Relaxed structures: R-3m PtCoO2(0001) on Fd-3m Bi2Ru2O7(111)

7 cells of PtCoO2(0001) on 1 of Bi2Ru2O7(111), with [1-540] along [10-1]; the film is strained by −2.5% and −2.5% in the plane and +1.2% along its normal. The learned potential PET-MAD placed the film on the substrate, for up to three pairs of terminations. DFT then relaxed up to 6 Å on each side of the interface, with the rest of the substrate held and the rest of the film rigid, and the same atoms of each slab alone.

The interface (8 Bi, 14 Co, 56 O, 14 Pt and 8 Ru atoms), relaxed in r2SCAN+rVV10:
100
Lattice="7.2593 0 0 -3.6296 6.2867 0 0 0 35.84" pbc="T T F"
O 0.074 2.598 6.837
O -1.335 5.053 6.818
O 1.497 5.06 6.796
Bi 3.403 6.183 6.836
Ru -1.693 3.223 7.202
O 3.666 3.843 7.249
O 5.162 1.256 7.261
Ru 1.819 3.17 7.263
Ru 0.018 6.275 7.263
O 2.302 1.332 7.718
O 3.614 6.281 8.916
O -1.49 3.326 9.109
O 1.535 3.338 9.156
O 0.022 5.948 9.155
Bi 1.84 1.062 9.979
Ru 0.012 4.2 10.088
Bi 5.561 1.068 10.241
Bi 3.681 4.293 10.254
O 3.661 2.12 10.735
O -0.034 2.484 11.124
O -1.491 5.014 11.129
O 1.513 5.06 11.13
O 5.787 0.87 12.538
O 3.633 4.589 12.537
O 1.524 0.874 12.624
Ru 0.028 2.119 13.089
Ru -1.801 5.213 13.089
Ru 1.801 5.251 13.072
Bi 3.523 2.02 13.218
O -1.363 3.369 13.43
O 1.476 3.381 13.415
O -0.017 5.87 13.414
O 2.192 5.696 14.847
O 0.179 1.596 14.899
O -2.375 5.333 14.876
O 3.57 2.045 15.442
Ru 7.252 0.003 15.938
Bi 1.723 3.001 16.488
Bi 5.329 3.244 16.474
Bi 0.138 6.274 16.496
O 2.74 4.929 17.144
O -0.792 1.398 17.152
O -2.044 6.218 17.154
O -0.05 4.165 17.251
Pt 4.084 0.567 19.07
Pt -0.617 1.441 19.145
Pt 2.035 2.42 19.067
Pt 4.664 3.26 19.06
Pt 2.626 5.043 19.141
Pt -2.11 6.051 19.146
Pt -0.044 4.179 19.232
O 4.116 0.598 21.235
O -0.556 1.489 21.181
O 2.046 2.375 21.234
O 4.621 3.279 21.233
O -0.036 4.181 21.222
O 2.555 5.072 21.179
O -2.105 5.976 21.182
Co 2.561 0.886 22.208
Co 5.149 1.789 22.207
Co 0.488 2.678 22.203
Co 3.073 3.577 22.207
Co -1.597 4.477 22.203
Co 1.003 5.383 22.203
Co 3.594 6.275 22.183
O 5.678 0.285 23.197
O 0.994 1.179 23.197
O 3.595 2.084 23.208
O -1.071 2.988 23.203
O 1.515 3.878 23.202
O 4.11 4.788 23.197
O -0.55 5.673 23.203
Pt 5.667 0.29 25.21
Pt 1 1.189 25.21
Pt 3.593 2.087 25.21
Pt -1.074 2.985 25.21
Pt 1.519 3.883 25.21
Pt 4.111 4.781 25.21
Pt -0.555 5.679 25.21
O 5.664 0.296 27.179
O 0.997 1.194 27.179
O 3.59 2.092 27.179
O -1.077 2.99 27.179
O 1.516 3.888 27.179
O 4.108 4.787 27.179
O -0.558 5.685 27.179
Co 4.109 0.596 28.213
Co -0.558 1.494 28.213
Co 2.034 2.392 28.213
Co 4.627 3.29 28.213
Co -0.04 4.188 28.213
Co 2.553 5.086 28.213
Co -2.114 5.984 28.213
O 2.552 0.896 29.115
O 5.145 1.794 29.115
O 0.478 2.692 29.115
O 3.071 3.59 29.115
O -1.596 4.488 29.115
O 0.997 5.386 29.115
O 3.589 6.284 29.115

The slab of Fd-3m Bi2Ru2O7(111) alone (8 Bi, 28 O and 8 Ru atoms), relaxed in r2SCAN+rVV10:
44
Lattice="7.2593 0 0 -3.6296 6.2867 0 0 0 24" pbc="T T F"
O 1.497 5.06 6.844
O 0.074 2.598 6.885
O -1.335 5.053 6.866
Bi 3.403 6.183 6.885
O 5.162 1.256 7.31
Ru -1.693 3.223 7.251
Ru 1.819 3.17 7.312
O 3.666 3.843 7.298
Ru 0.018 6.275 7.311
O 2.302 1.332 7.767
O 3.614 6.281 8.964
O -1.49 3.326 9.158
O 1.535 3.338 9.204
O 0.022 5.948 9.204
Bi 1.84 1.062 10.028
Ru 0.012 4.2 10.136
Bi 5.561 1.068 10.289
Bi 3.681 4.293 10.302
O 3.661 2.12 10.783
O -0.034 2.484 11.173
O -1.491 5.014 11.177
O 1.513 5.06 11.179
O 5.814 0.882 12.586
O 3.655 4.602 12.596
O 1.514 0.884 12.702
Ru 0.026 2.137 13.11
Ru -1.784 5.248 13.13
Ru 1.852 5.27 13.14
Bi 3.553 2.053 13.157
O -1.434 3.362 13.6
O 1.528 3.352 13.624
O 0.035 5.901 13.587
O 2.367 5.554 14.925
O -2.141 5.543 15.041
O 0.026 1.838 15.11
O 3.549 1.935 15.284
Bi 5.546 2.938 16.128
Bi 1.696 3.038 16.136
Ru 3.629 6.23 16.129
Bi -0.201 6.196 16.154
O 1.575 0.947 16.989
O 5.769 0.952 16.985
O -0.068 4.005 17.006
O 3.631 4.809 17.185

The strained slab of R-3m PtCoO2(0001) alone (14 Co, 28 O and 14 Pt atoms), relaxed in r2SCAN+rVV10:
56
Lattice="7.2593 0 0 -3.6296 6.2867 0 0 0 24" pbc="T T F"
Pt 4.109 0.585 7.021
Pt -0.557 1.483 7.021
Pt 2.035 2.381 7.021
Pt 4.628 3.28 7.021
Pt -0.039 4.178 7.021
Pt 2.554 5.076 7.021
Pt -2.113 5.974 7.021
O 4.11 0.586 9.11
O -0.557 1.485 9.11
O 2.036 2.383 9.11
O 4.629 3.281 9.11
O -0.038 4.179 9.11
O 2.554 5.077 9.11
O -2.112 5.975 9.11
Co 2.554 0.886 10.102
Co 5.147 1.784 10.102
Co 0.48 2.682 10.102
Co 3.073 3.58 10.102
Co -1.594 4.478 10.102
Co 0.999 5.376 10.102
Co 3.591 6.274 10.102
O 5.665 0.287 11.107
O 0.999 1.185 11.107
O 3.592 2.083 11.107
O -1.075 2.981 11.107
O 1.517 3.88 11.107
O 4.11 4.778 11.107
O -0.557 5.676 11.107
Pt 5.664 0.289 13.117
Pt 0.997 1.187 13.117
Pt 3.59 2.085 13.117
Pt -1.077 2.983 13.117
Pt 1.516 3.881 13.117
Pt 4.108 4.779 13.117
Pt -0.558 5.678 13.117
O 5.661 0.294 15.086
O 0.994 1.192 15.086
O 3.587 2.091 15.086
O -1.08 2.989 15.086
O 1.513 3.887 15.086
O 4.105 4.785 15.086
O -0.561 5.683 15.086
Co 4.106 0.594 16.12
Co -0.561 1.492 16.12
Co 2.031 2.39 16.12
Co 4.624 3.288 16.12
Co -0.043 4.186 16.12
Co 2.55 5.085 16.12
Co -2.117 5.983 16.12
O 2.549 0.894 17.022
O 5.142 1.792 17.022
O 0.475 2.69 17.022
O 3.068 3.588 17.022
O -1.599 4.486 17.022
O 0.994 5.385 17.022
O 3.586 6.283 17.022

The interface (8 Bi, 14 Co, 56 O, 14 Pt and 8 Ru atoms), relaxed in r2SCAN+rVV10:
100
Lattice="7.2593 0 0 -3.6296 6.2867 0 0 0 35.84" pbc="T T F"
O 5.033 1.269 6.737
O 2.199 1.258 6.81
O 0.179 4.093 6.872
O 3.65 3.831 6.962
Bi 0.355 2.033 7.597
Ru 3.763 1.996 7.715
Bi -1.75 4.957 7.841
Bi 1.902 5.022 7.831
O -3.47 6.219 8.543
O 2.077 2.939 8.811
O 3.639 0.505 8.912
O 5.077 2.94 8.867
O -1.434 5.004 10.252
O 1.457 5.019 10.285
O -0.003 2.451 10.375
Ru 3.637 0 10.75
Bi 0.03 0.156 10.706
Ru 5.424 3.129 10.786
Ru 1.812 3.15 10.797
O 3.622 3.689 11.216
O 2.121 1.221 11.252
O 5.122 1.224 11.276
O -1.462 3.344 12.711
O 1.449 3.375 12.693
O -0.024 5.848 12.686
O -3.606 6.285 13.018
Bi 1.859 0.985 13.737
Bi 5.479 1.068 13.743
Bi 3.61 4.188 13.729
Ru 0.011 4.174 13.754
O 3.651 2.096 14.549
O 0.045 2.458 14.736
O -1.516 5.012 14.724
O 1.476 5.09 14.733
O 1.544 0.841 16.115
O 5.769 0.889 16.114
O 3.612 4.529 16.097
Ru 0.041 2.032 16.693
Ru -1.863 5.225 16.694
Ru 1.85 5.285 16.691
Bi 3.628 2.093 16.751
O -1.417 3.29 17.127
O 1.495 3.392 17.123
O -0.049 5.869 17.127
Pt 5.74 0.209 19.055
Pt 0.956 1.213 19.056
Pt -1.119 3.03 19.122
Pt 1.574 3.792 19.121
Pt 4.215 4.855 19.052
Pt -0.432 5.742 19.122
Pt 3.642 2.09 19.264
O 5.718 0.319 21.218
O 1.059 1.18 21.22
O -1.031 2.978 21.162
O 1.575 3.897 21.16
O 4.133 4.784 21.217
O -0.523 5.694 21.162
O 3.636 2.094 21.312
Co 2.593 0.888 22.223
Co 5.203 1.794 22.223
Co 0.533 2.692 22.18
Co 3.113 3.601 22.222
Co -1.554 4.482 22.179
Co 1.04 5.395 22.179
Co -3.623 6.285 22.199
O 4.163 0.589 23.209
O -0.49 1.505 23.199
O 2.07 2.391 23.209
O 4.676 3.303 23.209
O 0.006 4.19 23.181
O 2.579 5.102 23.199
O -2.07 5.962 23.199
Pt 4.156 0.6 25.212
Pt -0.511 1.498 25.212
Pt 2.082 2.396 25.212
Pt 4.674 3.294 25.212
Pt 0.008 4.192 25.212
Pt 2.6 5.09 25.212
Pt -2.066 5.989 25.212
O 4.159 0.605 27.18
O -0.507 1.503 27.18
O 2.085 2.401 27.18
O 4.678 3.299 27.18
O 0.011 4.197 27.18
O 2.604 5.096 27.18
O -2.063 5.994 27.18
Co 5.715 0.306 28.215
Co 1.048 1.204 28.215
Co 3.641 2.102 28.215
Co -1.026 3 28.215
Co 1.567 3.898 28.215
Co 4.159 4.796 28.215
Co -0.507 5.694 28.215
O 0.011 0.007 29.117
O 2.604 0.905 29.117
O 5.197 1.804 29.117
O 0.53 2.702 29.117
O 3.123 3.6 29.117
O -1.544 4.498 29.117
O 1.048 5.396 29.117

The slab of Fd-3m Bi2Ru2O7(111) alone (8 Bi, 28 O and 8 Ru atoms), relaxed in r2SCAN+rVV10:
44
Lattice="7.2593 0 0 -3.6296 6.2867 0 0 0 24" pbc="T T F"
O 5.033 1.269 6.842
O 2.199 1.258 6.914
O 0.179 4.093 6.976
O 3.65 3.831 7.066
Bi 0.355 2.033 7.702
Ru 3.763 1.996 7.82
Bi -1.75 4.957 7.945
Bi 1.902 5.022 7.935
O -3.47 6.219 8.647
O 2.077 2.939 8.915
O 3.639 0.505 9.016
O 5.077 2.94 8.971
O -1.434 5.004 10.357
O 1.457 5.019 10.389
O -0.003 2.451 10.479
Bi 0.03 0.156 10.81
Ru 3.637 0 10.854
Ru 5.424 3.129 10.89
Ru 1.812 3.15 10.901
O 3.622 3.689 11.32
O 2.121 1.221 11.357
O 5.122 1.224 11.38
O -1.49 3.283 12.838
O 1.487 3.303 12.828
O -0.015 5.889 12.785
O 0.022 0.045 13.194
Bi 1.872 1.08 13.784
Bi 5.44 1.12 13.793
Ru 0.011 4.183 13.832
Bi 3.631 4.201 13.888
O -0.01 2.452 14.813
O 1.511 5.042 14.779
O -1.5 5.055 14.773
O 3.654 2.14 14.964
O 3.643 4.738 16.171
O 1.543 0.88 16.443
O 5.741 0.878 16.441
Ru 1.802 5.198 16.645
Ru 0.011 2.2 16.704
Ru -1.782 5.194 16.65
Bi 3.635 1.818 17.032
O -1.374 3.426 17.135
O 1.415 3.421 17.122
O 0.01 5.889 17.183
